Relaxed structures: Sc2RuZn2

Films of Sc2RuZn2 with (110) faces were cut to different thicknesses. Each has the bulk's composition, and bare surfaces. Indices refer to the conventional cell of the ordered crystal (I4/mmm). The in-plane lattice was held at the bulk's, and all atoms relaxed.

The (110) surface of Sc2RuZn2 (I4/mmm), 4.5 Å film, relaxed in r2SCAN:
10
Lattice="4.5742 0 0 -2.2871 8.0915 0 0 0 15.2684" pbc="T T F"
Sc 0 1.515 6.468
Zn 2.287 3.381 6.489
Zn 0 4.711 6.489
Sc 2.287 6.576 6.468
Ru 2.287 0 6.66
Ru 0 0 8.609
Sc 2.287 1.515 8.8
Zn 0 3.381 8.779
Zn 2.287 4.711 8.779
Sc 0 6.576 8.8

The (110) surface of Sc2RuZn2 (I4/mmm), 4.5 Å film, relaxed in PBEsol:
10
Lattice="4.5373 0 0 -2.2687 8.0264 0 0 0 15.2684" pbc="T T F"
Sc 0 1.503 6.473
Zn 2.269 3.341 6.5
Zn 0 4.685 6.5
Sc 2.269 6.523 6.473
Ru 2.269 0 6.681
Ru 0 0 8.588
Sc 2.269 1.503 8.796
Zn 0 3.341 8.769
Zn 2.269 4.685 8.769
Sc 0 6.523 8.796

The (110) surface of Sc2RuZn2 (I4/mmm), 6.8 Å film, relaxed in r2SCAN:
15
Lattice="4.5742 0 0 -2.2871 8.0915 0 0 0 17.5369" pbc="T T F"
Sc 0 1.531 6.398
Sc 2.287 6.56 6.398
Zn 2.287 3.42 6.464
Zn 0 4.671 6.464
Ru 2.287 0 6.628
Ru 0 0 8.768
Sc 2.287 1.515 8.768
Zn 0 3.313 8.768
Zn 2.287 4.778 8.768
Sc 0 6.576 8.768
Ru 2.287 0 10.909
Sc 0 1.531 11.139
Zn 2.287 3.42 11.073
Zn 0 4.671 11.073
Sc 2.287 6.56 11.139

The (110) surface of Sc2RuZn2 (I4/mmm), 6.8 Å film, relaxed in PBEsol:
15
Lattice="4.5373 0 0 -2.2687 8.0264 0 0 0 17.5369" pbc="T T F"
Sc 0 1.512 6.419
Sc 2.269 6.515 6.419
Zn 2.269 3.386 6.476
Zn 0 4.64 6.476
Ru 2.269 0 6.655
Ru 0 0 8.768
Sc 2.269 1.51 8.768
Zn 0 3.28 8.768
Zn 2.269 4.747 8.768
Sc 0 6.516 8.768
Ru 2.269 0 10.882
Sc 0 1.512 11.118
Zn 2.269 3.386 11.061
Zn 0 4.64 11.061
Sc 2.269 6.515 11.118

The (110) surface of Sc2RuZn2 (I4/mmm), 9.1 Å film, relaxed in r2SCAN:
20
Lattice="4.5742 0 0 -2.2871 8.0915 0 0 0 19.8053" pbc="T T F"
Sc 0 1.557 6.394
Zn 2.287 3.422 6.441
Zn 0 4.669 6.441
Sc 2.287 6.535 6.394
Ru 2.287 0 6.617
Ru 0 0 8.742
Sc 2.287 1.519 8.725
Sc 0 6.573 8.725
Zn 0 3.372 8.769
Zn 2.287 4.72 8.769
Zn 2.287 3.372 11.036
Zn 0 4.72 11.036
Ru 2.287 0 11.064
Sc 0 1.519 11.08
Sc 2.287 6.573 11.08
Ru 0 0 13.188
Sc 2.287 1.557 13.411
Zn 0 3.422 13.364
Zn 2.287 4.669 13.364
Sc 0 6.535 13.411

The (110) surface of Sc2RuZn2 (I4/mmm), 9.1 Å film, relaxed in PBEsol:
20
Lattice="4.5373 0 0 -2.2687 8.0264 0 0 0 19.8053" pbc="T T F"
Sc 0 1.533 6.423
Sc 2.269 6.493 6.423
Zn 2.269 3.383 6.465
Zn 0 4.644 6.465
Ru 2.269 0 6.654
Ru 0 0 8.749
Sc 2.269 1.511 8.739
Sc 0 6.516 8.739
Zn 0 3.336 8.772
Zn 2.269 4.69 8.772
Zn 2.269 3.336 11.033
Zn 0 4.69 11.033
Ru 2.269 0 11.056
Sc 0 1.511 11.066
Sc 2.269 6.516 11.066
Ru 0 0 13.151
Zn 0 3.383 13.341
Zn 2.269 4.644 13.341
Sc 2.269 1.533 13.382
Sc 0 6.493 13.382
